Relaxed surfaces of NiNb2O6 (P42/mnm)

Miller indices refer to the conventional cell with roughly a = 4.8 Å, c = 9.2 Å. A slab's termination, or an adsorbate's site, needn't be the most stable one. Unless it was free, the lattice is the bulk crystal's, which may come from another functional.

A (100) slab with H added as an adsorbate (HNb16Ni8O48, net moment 1 μB), relaxed in r2SCAN with the first 36 atoms held:
73
Lattice="-9.4544 0 0 -4.7272 -9.0673 0 0 0 23.7812" pbc="T T F"
O -9.949 -7.482 6.091
O -5.221 -7.482 6.091
O -10.113 -4.534 6.083
O -5.386 -4.534 6.083
O -9.949 -1.585 6.091
O -5.221 -1.585 6.091
Nb -9.553 -6.061 7.117
Nb -4.826 -6.061 7.117
Nb -9.553 -3.006 7.117
Nb -4.826 -3.006 7.117
Ni -9.38 0 7.16
Ni -4.653 0 7.16
O -8.318 -4.534 7.841
O -3.591 -4.534 7.841
O -13.041 -7.465 7.986
O -8.314 -7.465 7.986
O -8.314 -1.602 7.986
O -3.587 -1.602 7.986
O -10.788 -6.065 8.529
O -6.061 -6.065 8.529
O -10.788 -3.002 8.529
O -6.061 -3.002 8.529
O -6.105 0 8.6
O -1.378 0 8.6
Nb -11.818 -7.537 9.459
Nb -7.091 -7.537 9.459
Ni -7.09 -4.534 9.459
Ni -2.363 -4.534 9.459
Nb -7.091 -1.53 9.459
Nb -2.364 -1.53 9.459
O -8.046 -6.099 10.414
O -3.319 -6.099 10.414
O -8.046 -2.968 10.414
O -3.319 -2.968 10.414
O -7.996 0 10.364
O -3.269 0 10.364
O -10.391 -7.472 10.907
O -5.688 -7.485 10.895
O -5.739 -4.525 10.924
O -5.673 -1.59 10.888
O -0.936 -1.572 10.906
O -10.388 -4.536 10.978
Nb -9.435 -6.034 11.807
Nb -4.743 -5.959 11.831
Nb -4.729 -3.087 11.847
Nb -9.476 -3.008 11.829
Ni -4.719 -0.027 11.79
Ni -4.761 -9.045 11.861
O -8.46 -4.543 12.7
O -13.136 -7.57 12.755
O -8.442 -7.521 12.765
O -3.683 -4.529 12.763
O -8.425 -1.54 12.793
O -3.717 -1.521 12.771
O -10.712 -9.048 13.337
O -5.93 -6.137 13.336
O -10.67 -2.92 13.317
O -10.68 -6.127 13.365
O -5.947 -2.937 13.389
O -5.956 -9.062 13.498
Nb -11.794 -7.629 13.989
Ni -7.037 -4.572 14.144
Nb -7.192 -7.544 14.162
Ni -11.718 -4.504 14.166
Nb -7.219 -1.615 14.212
Nb -2.489 -1.529 14.168
O -12.348 -9.058 15.198
O -7.804 -9.059 15.189
O -7.547 -6.146 15.248
O -7.736 -2.995 15.213
O -2.856 -2.929 15.241
O -12.27 -6.138 15.289
H -3.214 -6.108 16.161

A (100) slab with H added as an adsorbate (HNb16Ni8O48, net moment 1 μB), relaxed in r2SCAN with the first 36 atoms held:
73
Lattice="-9.4544 0 0 -4.7272 -9.0673 0 0 0 23.7812" pbc="T T F"
O -9.949 -7.482 6.091
O -5.221 -7.482 6.091
O -10.113 -4.534 6.083
O -5.386 -4.534 6.083
O -9.949 -1.585 6.091
O -5.221 -1.585 6.091
Nb -9.553 -6.061 7.117
Nb -4.826 -6.061 7.117
Nb -9.553 -3.006 7.117
Nb -4.826 -3.006 7.117
Ni -9.38 0 7.16
Ni -4.653 0 7.16
O -8.318 -4.534 7.841
O -3.591 -4.534 7.841
O -13.041 -7.465 7.986
O -8.314 -7.465 7.986
O -8.314 -1.602 7.986
O -3.587 -1.602 7.986
O -10.788 -6.065 8.529
O -6.061 -6.065 8.529
O -10.788 -3.002 8.529
O -6.061 -3.002 8.529
O -6.105 0 8.6
O -1.378 0 8.6
Nb -11.818 -7.537 9.459
Nb -7.091 -7.537 9.459
Ni -7.09 -4.534 9.459
Ni -2.363 -4.534 9.459
Nb -7.091 -1.53 9.459
Nb -2.364 -1.53 9.459
O -8.046 -6.099 10.414
O -3.319 -6.099 10.414
O -8.046 -2.968 10.414
O -3.319 -2.968 10.414
O -7.996 0 10.364
O -3.269 0 10.364
O -10.4 -7.506 10.923
O -5.672 -7.487 10.914
O -5.672 -1.561 10.923
O -0.945 -1.58 10.915
O -10.42 -4.53 10.954
O -5.693 -4.537 10.953
Nb -9.477 -6.022 11.823
Nb -4.731 -6.02 11.839
Nb -9.457 -3.046 11.839
Nb -4.75 -3.046 11.823
Ni -9.41 0.001 11.778
Ni -4.734 0 11.897
O -13.109 -7.513 12.72
O -8.454 -4.527 12.707
O -3.727 -4.54 12.707
O -8.383 -1.553 12.721
O -8.405 -7.546 12.776
O -3.677 -1.522 12.776
O -10.663 -6.125 13.325
O -5.937 -2.942 13.325
O -5.927 -6.156 13.395
O -10.654 -2.911 13.396
O -5.759 -9.065 13.53
O -5.898 0 13.649
H -4.993 -9.062 14.142
Nb -11.914 -7.532 14.161
Nb -7.234 -7.435 14.214
Ni -11.751 -4.577 14.169
Ni -7.023 -4.492 14.169
Nb -2.507 -1.635 14.215
Nb -7.187 -1.535 14.161
O -8.034 0 15.028
O -7.764 -6.078 15.218
O -3.041 -2.99 15.217
O -2.86 -0.001 15.2
O -12.286 -6.177 15.27
O -7.558 -2.891 15.27

A (100) slab with H added as an adsorbate (HNb16Ni8O48, net moment 1 μB), relaxed in HSE06+D4 with the first 36 atoms held:
73
Lattice="-9.4544 0 0 -4.7272 -9.0673 0 0 0 23.7812" pbc="T T F"
O -9.949 -7.482 6.091
O -5.221 -7.482 6.091
O -10.113 -4.534 6.083
O -5.386 -4.534 6.083
O -9.949 -1.585 6.091
O -5.221 -1.585 6.091
Nb -9.553 -6.061 7.117
Nb -4.826 -6.061 7.117
Nb -9.553 -3.006 7.117
Nb -4.826 -3.006 7.117
Ni -9.38 0 7.16
Ni -4.653 0 7.16
O -8.318 -4.534 7.841
O -3.591 -4.534 7.841
O -13.041 -7.465 7.986
O -8.314 -7.465 7.986
O -8.314 -1.602 7.986
O -3.587 -1.602 7.986
O -10.788 -6.065 8.529
O -6.061 -6.065 8.529
O -10.788 -3.002 8.529
O -6.061 -3.002 8.529
O -6.105 0 8.6
O -1.378 0 8.6
Nb -11.818 -7.537 9.459
Nb -7.091 -7.537 9.459
Ni -7.09 -4.534 9.459
Ni -2.363 -4.534 9.459
Nb -7.091 -1.53 9.459
Nb -2.364 -1.53 9.459
O -8.046 -6.099 10.414
O -3.319 -6.099 10.414
O -8.046 -2.968 10.414
O -3.319 -2.968 10.414
O -7.996 0 10.364
O -3.269 0 10.364
O -10.399 -7.483 10.888
O -5.697 -7.468 10.878
O -5.73 -4.544 10.888
O -5.697 -1.584 10.876
O -0.949 -1.602 10.888
O -10.373 -4.53 10.961
Ni -4.714 -9.03 11.741
Nb -9.475 -6.042 11.788
Nb -4.733 -5.947 11.812
Nb -4.736 -3.116 11.805
Nb -9.452 -3.025 11.802
Ni -4.759 -0.035 11.852
O -13.139 -7.509 12.688
O -8.414 -7.523 12.74
O -8.493 -4.528 12.671
O -3.678 -4.548 12.739
O -8.394 -1.576 12.688
O -3.699 -1.526 12.75
O -10.667 -6.153 13.265
O -10.658 -2.889 13.333
O -5.96 -2.946 13.271
O -5.946 -6.145 13.35
O -5.769 -9.063 13.507
O -5.932 -0.007 13.594
Nb -11.942 -7.546 14.089
Ni -11.734 -4.578 14.132
Ni -7.035 -4.486 14.115
Nb -2.514 -1.616 14.147
Nb -7.184 -1.532 14.099
H -0.267 -0.005 14.104
Nb -7.234 -7.431 14.157
O -8.051 -0.014 14.948
O -7.612 -9.052 15.12
O -12.276 -6.202 15.204
O -7.757 -6.092 15.165
O -3 -2.956 15.171
O -7.543 -2.871 15.217

A (100) slab with H added as an adsorbate (HNb16Ni8O48, net moment 1 μB), relaxed in HSE06+D4 with the first 36 atoms held:
73
Lattice="-9.4544 0 0 -4.7272 -9.0673 0 0 0 23.7812" pbc="T T F"
O -9.949 -7.482 6.091
O -5.221 -7.482 6.091
O -10.113 -4.534 6.083
O -5.386 -4.534 6.083
O -9.949 -1.585 6.091
O -5.221 -1.585 6.091
Nb -9.553 -6.061 7.117
Nb -4.826 -6.061 7.117
Nb -9.553 -3.006 7.117
Nb -4.826 -3.006 7.117
Ni -9.38 0 7.16
Ni -4.653 0 7.16
O -8.318 -4.534 7.841
O -3.591 -4.534 7.841
O -13.041 -7.465 7.986
O -8.314 -7.465 7.986
O -8.314 -1.602 7.986
O -3.587 -1.602 7.986
O -10.788 -6.065 8.529
O -6.061 -6.065 8.529
O -10.788 -3.002 8.529
O -6.061 -3.002 8.529
O -6.105 0 8.6
O -1.378 0 8.6
Nb -11.818 -7.537 9.459
Nb -7.091 -7.537 9.459
Ni -7.09 -4.534 9.459
Ni -2.363 -4.534 9.459
Nb -7.091 -1.53 9.459
Nb -2.364 -1.53 9.459
O -8.046 -6.099 10.414
O -3.319 -6.099 10.414
O -8.046 -2.968 10.414
O -3.319 -2.968 10.414
O -7.996 0 10.364
O -3.269 0 10.364
O -10.398 -7.45 10.878
O -5.699 -7.464 10.863
O -5.735 -4.523 10.903
O -5.684 -1.612 10.857
O -0.939 -1.592 10.872
O -10.374 -4.538 10.969
Ni -4.778 -9.039 11.825
Nb -9.432 -6.031 11.78
Nb -4.742 -5.936 11.805
Nb -4.729 -3.109 11.822
Nb -9.476 -3.012 11.798
Ni -4.735 -0.034 11.754
O -13.144 -7.559 12.726
O -8.449 -7.502 12.734
O -8.491 -4.543 12.671
O -3.727 -1.535 12.738
O -3.681 -4.528 12.753
O -8.433 -1.558 12.759
O -10.738 -9.054 13.291
O -10.685 -6.151 13.321
O -5.935 -6.148 13.286
O -10.675 -2.896 13.264
O -5.954 -2.924 13.341
O -5.977 -9.062 13.464
Nb -11.802 -7.642 13.93
Nb -7.196 -7.545 14.111
Ni -7.036 -4.57 14.106
Ni -11.708 -4.497 14.147
Nb -2.497 -1.511 14.111
Nb -7.223 -1.61 14.156
O -12.363 -9.057 15.127
O -7.83 -9.051 15.112
O -7.534 -6.169 15.203
O -7.726 -2.967 15.169
O -2.828 -2.892 15.201
O -12.231 -6.16 15.256
H -3.241 -6.165 16.092

A (100) slab with CO added as an adsorbate (CNb16Ni8O49), relaxed in r2SCAN with the first 36 atoms held:
74
Lattice="-9.4544 0 0 -4.7272 -9.0673 0 0 0 23.7812" pbc="T T F"
O -9.949 -7.482 6.091
O -5.221 -7.482 6.091
O -10.113 -4.534 6.083
O -5.386 -4.534 6.083
O -9.949 -1.585 6.091
O -5.221 -1.585 6.091
Nb -9.553 -6.061 7.117
Nb -4.826 -6.061 7.117
Nb -9.553 -3.006 7.117
Nb -4.826 -3.006 7.117
Ni -9.38 0 7.16
Ni -4.653 0 7.16
O -8.318 -4.534 7.841
O -3.591 -4.534 7.841
O -13.041 -7.465 7.986
O -8.314 -7.465 7.986
O -8.314 -1.602 7.986
O -3.587 -1.602 7.986
O -10.788 -6.065 8.529
O -6.061 -6.065 8.529
O -10.788 -3.002 8.529
O -6.061 -3.002 8.529
O -6.105 0 8.6
O -1.378 0 8.6
Nb -11.818 -7.537 9.459
Nb -7.091 -7.537 9.459
Ni -7.09 -4.534 9.459
Ni -2.363 -4.534 9.459
Nb -7.091 -1.53 9.459
Nb -2.364 -1.53 9.459
O -8.046 -6.099 10.414
O -3.319 -6.099 10.414
O -8.046 -2.968 10.414
O -3.319 -2.968 10.414
O -7.996 0 10.364
O -3.269 0 10.364
O -10.396 -7.48 10.899
O -5.668 -7.488 10.909
O -5.669 -1.579 10.91
O -0.942 -1.589 10.898
O -10.4 -4.534 10.967
O -5.666 -4.534 10.979
Nb -4.748 -6.048 11.837
Nb -4.747 -3.021 11.836
Ni -9.471 -9.055 11.872
Nb -9.464 -6.027 11.852
Nb -9.462 -3.041 11.852
Ni -0.017 -0.012 11.872
O -13.14 -7.537 12.75
O -8.472 -4.534 12.676
O -3.734 -4.533 12.693
O -3.686 -1.529 12.75
O -8.425 -7.524 12.771
O -8.425 -1.543 12.771
O -10.673 -6.129 13.338
O -10.673 -2.938 13.338
O -5.907 -6.156 13.359
O -5.907 -2.912 13.359
O -10.686 -9.06 13.481
O -1.232 -0.008 13.481
Ni -11.747 -4.534 14.134
Nb -7.194 -7.55 14.177
Nb -11.935 -7.53 14.173
Nb -7.192 -1.517 14.176
Nb -2.48 -1.537 14.172
Ni -6.698 -4.534 14.439
O -12.507 -9.055 15.199
O -12.364 -6.106 15.196
O -2.909 -2.96 15.197
O -3.052 -0.013 15.2
O -7.557 -6.162 15.264
O -7.555 -2.904 15.265
C -5.417 -4.528 15.924
O -4.949 -4.515 16.944

A (100) slab with CO added as an adsorbate (CNb16Ni8O49), relaxed in r2SCAN with the first 36 atoms held:
74
Lattice="-9.4544 0 0 -4.7272 -9.0673 0 0 0 23.7812" pbc="T T F"
O -9.949 -7.482 6.091
O -5.221 -7.482 6.091
O -10.113 -4.534 6.083
O -5.386 -4.534 6.083
O -9.949 -1.585 6.091
O -5.221 -1.585 6.091
Nb -9.553 -6.061 7.117
Nb -4.826 -6.061 7.117
Nb -9.553 -3.006 7.117
Nb -4.826 -3.006 7.117
Ni -9.38 0 7.16
Ni -4.653 0 7.16
O -8.318 -4.534 7.841
O -3.591 -4.534 7.841
O -13.041 -7.465 7.986
O -8.314 -7.465 7.986
O -8.314 -1.602 7.986
O -3.587 -1.602 7.986
O -10.788 -6.065 8.529
O -6.061 -6.065 8.529
O -10.788 -3.002 8.529
O -6.061 -3.002 8.529
O -6.105 0 8.6
O -1.378 0 8.6
Nb -11.818 -7.537 9.459
Nb -7.091 -7.537 9.459
Ni -7.09 -4.534 9.459
Ni -2.363 -4.534 9.459
Nb -7.091 -1.53 9.459
Nb -2.364 -1.53 9.459
O -8.046 -6.099 10.414
O -3.319 -6.099 10.414
O -8.046 -2.968 10.414
O -3.319 -2.968 10.414
O -7.996 0 10.364
O -3.269 0 10.364
O -10.388 -7.496 10.898
O -5.662 -7.489 10.889
O -5.662 -1.582 10.91
O -0.942 -1.581 10.908
O -10.392 -4.524 10.968
O -5.652 -4.5 10.969
Nb -9.488 -6.041 11.833
Nb -4.783 -6.006 11.81
Nb -9.48 -3.018 11.848
Ni -4.748 -9.052 11.879
Nb -4.7 -2.971 11.886
Ni -4.73 -0.008 11.889
O -8.467 -4.536 12.695
O -3.734 -4.536 12.692
O -13.171 -7.511 12.766
O -8.449 -7.522 12.77
O -8.434 -1.537 12.769
O -3.658 -1.536 12.8
O -10.696 -6.133 13.31
O -5.975 -6.126 13.297
O -5.948 -2.944 13.34
O -10.673 -2.953 13.355
O -5.984 -9.038 13.459
O -5.964 -0.006 13.487
Ni -11.777 -4.571 14.136
Ni -7.028 -4.542 14.147
Nb -7.208 -7.551 14.165
Nb -11.947 -7.549 14.166
Nb -7.202 -1.54 14.176
Nb -2.432 -1.558 14.279
O -12.311 -6.145 15.229
O -7.56 -6.131 15.22
O -3.005 -3.014 15.173
O -7.624 -2.949 15.216
O -7.807 -0.018 15.193
O -3.069 -0.009 15.22
C -10.27 -1.581 16.184
O -9.791 -1.633 17.195

A (100) slab with CO added as an adsorbate (CNb16Ni8O49), relaxed in r2SCAN with the first 36 atoms held:
74
Lattice="-9.4544 0 0 -4.7272 -9.0673 0 0 0 23.7812" pbc="T T F"
O -9.949 -7.482 6.091
O -5.221 -7.482 6.091
O -10.113 -4.534 6.083
O -5.386 -4.534 6.083
O -9.949 -1.585 6.091
O -5.221 -1.585 6.091
Nb -9.553 -6.061 7.117
Nb -4.826 -6.061 7.117
Nb -9.553 -3.006 7.117
Nb -4.826 -3.006 7.117
Ni -9.38 0 7.16
Ni -4.653 0 7.16
O -8.318 -4.534 7.841
O -3.591 -4.534 7.841
O -13.041 -7.465 7.986
O -8.314 -7.465 7.986
O -8.314 -1.602 7.986
O -3.587 -1.602 7.986
O -10.788 -6.065 8.529
O -6.061 -6.065 8.529
O -10.788 -3.002 8.529
O -6.061 -3.002 8.529
O -6.105 0 8.6
O -1.378 0 8.6
Nb -11.818 -7.537 9.459
Nb -7.091 -7.537 9.459
Ni -7.09 -4.534 9.459
Ni -2.363 -4.534 9.459
Nb -7.091 -1.53 9.459
Nb -2.364 -1.53 9.459
O -8.046 -6.099 10.414
O -3.319 -6.099 10.414
O -8.046 -2.968 10.414
O -3.319 -2.968 10.414
O -7.996 0 10.364
O -3.269 0 10.364
O -10.388 -7.49 10.897
O -5.662 -7.494 10.893
O -5.66 -1.58 10.903
O -0.942 -1.581 10.911
O -10.39 -4.523 10.974
O -5.655 -4.518 10.966
Nb -9.483 -6.039 11.835
Nb -4.768 -6.032 11.831
Ni -4.75 -9.061 11.889
Nb -9.48 -3.016 11.858
Nb -4.729 -3.005 11.854
Ni -4.732 -0.003 11.881
O -8.463 -4.534 12.699
O -3.733 -4.541 12.687
O -13.167 -7.521 12.776
O -8.441 -7.52 12.767
O -8.43 -1.537 12.78
O -3.673 -1.539 12.78
O -10.687 -6.133 13.317
O -5.972 -6.127 13.301
O -5.944 -2.939 13.329
O -10.672 -2.943 13.358
O -5.981 -9.048 13.482
O -5.96 -0.004 13.472
Ni -11.773 -4.563 14.137
Nb -7.214 -7.556 14.177
Nb -11.932 -7.546 14.177
Ni -7.018 -4.543 14.152
Nb -2.48 -1.554 14.239
Nb -7.189 -1.536 14.181
O -12.309 -6.139 15.23
O -7.558 -6.131 15.226
O -3.008 -3.005 15.155
O -7.586 -2.95 15.224
O -7.76 -0.012 15.215
O -3.101 -0.01 15.202
O -10.249 -1.541 16.208
C -9.699 -1.64 17.192

A (100) slab with CO added as an adsorbate (CNb16Ni8O49), relaxed in HSE06+D4 with the first 36 atoms held:
74
Lattice="-9.4544 0 0 -4.7272 -9.0673 0 0 0 23.7812" pbc="T T F"
O -9.949 -7.482 6.091
O -5.221 -7.482 6.091
O -10.113 -4.534 6.083
O -5.386 -4.534 6.083
O -9.949 -1.585 6.091
O -5.221 -1.585 6.091
Nb -9.553 -6.061 7.117
Nb -4.826 -6.061 7.117
Nb -9.553 -3.006 7.117
Nb -4.826 -3.006 7.117
Ni -9.38 0 7.16
Ni -4.653 0 7.16
O -8.318 -4.534 7.841
O -3.591 -4.534 7.841
O -13.041 -7.465 7.986
O -8.314 -7.465 7.986
O -8.314 -1.602 7.986
O -3.587 -1.602 7.986
O -10.788 -6.065 8.529
O -6.061 -6.065 8.529
O -10.788 -3.002 8.529
O -6.061 -3.002 8.529
O -6.105 0 8.6
O -1.378 0 8.6
Nb -11.818 -7.537 9.459
Nb -7.091 -7.537 9.459
Ni -7.09 -4.534 9.459
Ni -2.363 -4.534 9.459
Nb -7.091 -1.53 9.459
Nb -2.364 -1.53 9.459
O -8.046 -6.099 10.414
O -3.319 -6.099 10.414
O -8.046 -2.968 10.414
O -3.319 -2.968 10.414
O -7.996 0 10.364
O -3.269 0 10.364
O -10.401 -7.459 10.868
O -5.671 -7.468 10.872
O -5.671 -1.599 10.872
O -0.946 -1.609 10.868
O -10.378 -4.534 10.954
O -5.65 -4.534 10.963
Ni -9.486 -9.059 11.844
Nb -9.464 -6.024 11.823
Nb -4.749 -6.041 11.81
Nb -9.464 -3.043 11.823
Nb -4.75 -3.027 11.81
Ni -0.032 -0.009 11.844
O -13.154 -7.513 12.726
O -8.437 -7.51 12.735
O -8.489 -4.534 12.662
O -3.766 -4.534 12.67
O -8.437 -1.557 12.735
O -3.7 -1.555 12.726
O -5.934 -6.174 13.29
O -10.68 -6.144 13.28
O -10.68 -2.924 13.279
O -5.935 -2.894 13.289
O -10.705 -9.056 13.452
O -1.251 -0.011 13.452
Nb -7.206 -7.559 14.123
Nb -11.938 -7.535 14.124
Ni -11.733 -4.534 14.104
Nb -7.206 -1.508 14.123
Nb -2.483 -1.531 14.124
Ni -6.795 -4.533 14.311
O -12.538 -9.051 15.124
O -3.083 -0.016 15.124
O -7.562 -6.196 15.21
O -12.326 -6.133 15.162
O -7.56 -2.87 15.211
O -2.867 -2.933 15.164
C -5.443 -4.534 15.873
O -4.967 -4.532 16.881

A (100) slab with CO added as an adsorbate (CNb16Ni8O49, net moment 2 μB), relaxed in r2SCAN+U with the first 24 atoms held:
74
Lattice="-9.4658 0 0 -4.7329 -9.0984 0 0 0 23.7953" pbc="T T F"
O -9.948 -7.49 6.084
O -5.212 -7.489 6.085
O -10.149 -4.547 6.099
O -5.414 -4.547 6.099
O -9.947 -1.603 6.091
O -5.217 -1.603 6.091
Nb -9.566 -6.076 7.122
Nb -4.833 -6.074 7.122
Nb -9.565 -3.022 7.122
Nb -4.832 -3.021 7.122
Ni -14.112 -9.096 7.153
Ni -9.383 -9.095 7.152
O -8.331 -4.549 7.831
O -3.598 -4.55 7.832
O -13.057 -7.483 7.997
O -8.323 -7.483 7.995
O -8.319 -1.617 7.993
O -3.586 -1.617 7.993
O -10.799 -6.095 8.535
O -6.066 -6.095 8.534
O -10.795 -3.001 8.537
O -6.062 -3.002 8.537
O -10.852 -9.097 8.609
O -6.118 -9.097 8.608
Nb -11.817 -7.615 9.446
Ni -7.112 -4.544 9.413
Ni -2.395 -4.546 9.42
Nb -2.334 -1.465 9.435
Nb -7.167 -7.532 9.517
Nb -7.156 -1.547 9.501
O -8.017 -9.085 10.346
O -8.02 -0.008 10.345
O -8.062 -6.113 10.385
O -3.309 -6.149 10.402
O -8.056 -2.97 10.388
O -3.315 -2.951 10.4
O -10.407 -7.523 10.892
O -5.691 -7.497 10.938
O -10.462 -4.545 10.937
O -5.694 -1.591 10.95
O -0.952 -1.578 10.893
O -5.635 -4.55 10.959
Nb -4.7 -6.059 11.808
Nb -4.697 -3.036 11.774
Ni -9.487 -9.083 11.896
Nb -9.556 -6.031 11.861
Nb -9.532 -3.063 11.86
Ni -0.028 -0.011 11.89
O -8.554 -4.55 12.611
O -3.707 -4.551 12.676
O -13.173 -7.565 12.782
O -8.428 -7.496 12.766
O -8.424 -1.594 12.763
O -3.708 -1.54 12.786
O -10.732 -6.171 13.317
O -10.722 -2.922 13.318
O -5.896 -6.075 13.362
O -5.892 -3.023 13.366
O -5.979 -9.063 13.492
O -5.969 -0.028 13.503
Nb -7.166 -1.633 14.148
Nb -11.966 -7.652 14.209
Nb -7.18 -7.482 14.156
Ni -11.775 -4.553 14.192
Nb -2.496 -1.464 14.202
Ni -6.606 -4.549 14.36
O -7.808 -9.005 15.181
O -12.285 -6.215 15.247
O -7.477 -6.027 15.198
O -7.484 -3.072 15.204
O -2.824 -2.894 15.245
O -7.806 -0.105 15.183
C -5.024 -4.564 16.121
O -5.033 -4.569 17.249

A (100) slab with CO added as an adsorbate (CNb16Ni8O49), relaxed in r2SCAN+U with the first 24 atoms held:
74
Lattice="-9.4658 0 0 -4.7329 -9.0984 0 0 0 23.7953" pbc="T T F"
O -9.948 -7.49 6.084
O -5.212 -7.489 6.085
O -10.149 -4.547 6.099
O -5.414 -4.547 6.099
O -9.947 -1.603 6.091
O -5.217 -1.603 6.091
Nb -9.566 -6.076 7.122
Nb -4.833 -6.074 7.122
Nb -9.565 -3.022 7.122
Nb -4.832 -3.021 7.122
Ni -14.112 -9.096 7.153
Ni -9.383 -9.095 7.152
O -8.331 -4.549 7.831
O -3.598 -4.55 7.832
O -13.057 -7.483 7.997
O -8.323 -7.483 7.995
O -8.319 -1.617 7.993
O -3.586 -1.617 7.993
O -10.799 -6.095 8.535
O -6.066 -6.095 8.534
O -10.795 -3.001 8.537
O -6.062 -3.002 8.537
O -10.852 -9.097 8.609
O -6.118 -9.097 8.608
Ni -7.119 -4.549 9.418
Ni -2.384 -4.548 9.422
Nb -11.85 -7.58 9.479
Nb -7.122 -7.585 9.468
Nb -7.12 -1.512 9.466
Nb -2.381 -1.517 9.477
O -8.016 -9.097 10.343
O -8.016 0 10.344
O -8.032 -6.138 10.397
O -3.31 -6.135 10.397
O -8.029 -2.958 10.4
O -3.309 -2.961 10.398
O -10.403 -7.499 10.905
O -5.67 -7.514 10.908
O -5.671 -1.582 10.911
O -0.938 -1.598 10.906
O -10.383 -4.548 10.959
O -5.662 -4.548 10.963
Nb -4.76 -6.064 11.824
Nb -9.467 -6.047 11.841
Nb -9.465 -3.052 11.84
Nb -4.76 -3.035 11.82
Ni -9.49 -9.089 11.884
Ni -0.025 -0.007 11.883
O -13.144 -7.545 12.741
O -8.458 -4.549 12.679
O -3.743 -4.548 12.679
O -3.68 -1.551 12.741
O -8.421 -7.543 12.755
O -8.422 -1.552 12.756
O -10.669 -6.152 13.324
O -5.922 -6.187 13.333
O -10.67 -2.944 13.323
O -5.924 -2.912 13.332
O -10.69 -9.085 13.509
O -1.226 -0.011 13.504
Ni -11.746 -4.548 14.133
Nb -11.945 -7.558 14.169
Nb -7.205 -7.585 14.174
Nb -7.203 -1.513 14.171
Nb -2.479 -1.541 14.166
Ni -6.792 -4.548 14.349
O -12.552 -9.079 15.178
O -12.35 -6.137 15.2
O -2.889 -2.958 15.199
O -3.083 -0.018 15.179
O -7.573 -6.2 15.254
O -7.568 -2.892 15.26
C -5.434 -4.545 15.912
O -4.984 -4.54 16.938

A (100) slab with CO added as an adsorbate (CNb16Ni8O49), relaxed in r2SCAN+U with the first 24 atoms held:
74
Lattice="-9.4658 0 0 -4.7329 -9.0984 0 0 0 23.7953" pbc="T T F"
O -9.948 -7.49 6.084
O -5.212 -7.489 6.085
O -10.149 -4.547 6.099
O -5.414 -4.547 6.099
O -9.947 -1.603 6.091
O -5.217 -1.603 6.091
Nb -9.566 -6.076 7.122
Nb -4.833 -6.074 7.122
Nb -9.565 -3.022 7.122
Nb -4.832 -3.021 7.122
Ni -14.112 -9.096 7.153
Ni -9.383 -9.095 7.152
O -8.331 -4.549 7.831
O -3.598 -4.55 7.832
O -13.057 -7.483 7.997
O -8.323 -7.483 7.995
O -8.319 -1.617 7.993
O -3.586 -1.617 7.993
O -10.799 -6.095 8.535
O -6.066 -6.095 8.534
O -10.795 -3.001 8.537
O -6.062 -3.002 8.537
O -10.852 -9.097 8.609
O -6.118 -9.097 8.608
Ni -7.115 -4.537 9.424
Ni -2.384 -4.544 9.417
Nb -11.864 -7.573 9.484
Nb -7.13 -7.572 9.479
Nb -7.107 -1.507 9.467
Nb -2.378 -1.504 9.46
O -8.012 -9.095 10.348
O -12.744 -9.097 10.35
O -8.032 -6.129 10.398
O -3.301 -6.13 10.392
O -3.288 -2.954 10.399
O -8.039 -2.949 10.41
O -10.393 -7.514 10.9
O -5.659 -7.51 10.888
O -5.661 -1.589 10.913
O -0.941 -1.584 10.92
O -10.388 -4.537 10.956
O -5.638 -4.512 10.952
Nb -9.501 -6.055 11.832
Nb -4.794 -6.027 11.804
Nb -9.489 -3.029 11.825
Ni -4.758 -9.081 11.89
Nb -4.694 -2.992 11.86
Ni -4.741 -0.002 11.898
O -8.475 -4.553 12.682
O -3.731 -4.554 12.674
O -13.171 -7.52 12.756
O -8.442 -7.532 12.761
O -8.429 -1.551 12.761
O -3.647 -1.55 12.785
O -10.699 -6.158 13.3
O -5.975 -6.147 13.28
O -5.937 -2.943 13.323
O -10.67 -2.955 13.35
O -10.695 -9.097 13.508
O -5.98 -9.059 13.483
Ni -11.775 -4.584 14.138
Ni -7.019 -4.556 14.148
Nb -11.961 -7.587 14.167
Nb -7.215 -7.591 14.168
Nb -7.2 -1.545 14.164
Nb -2.433 -1.566 14.265
O -12.299 -6.18 15.232
O -7.531 -6.168 15.226
O -3 -3.011 15.175
O -7.613 -2.946 15.215
O -7.839 -0.022 15.172
O -3.095 -0.015 15.2
C -0.82 -1.57 16.182
O -9.805 -1.612 17.193
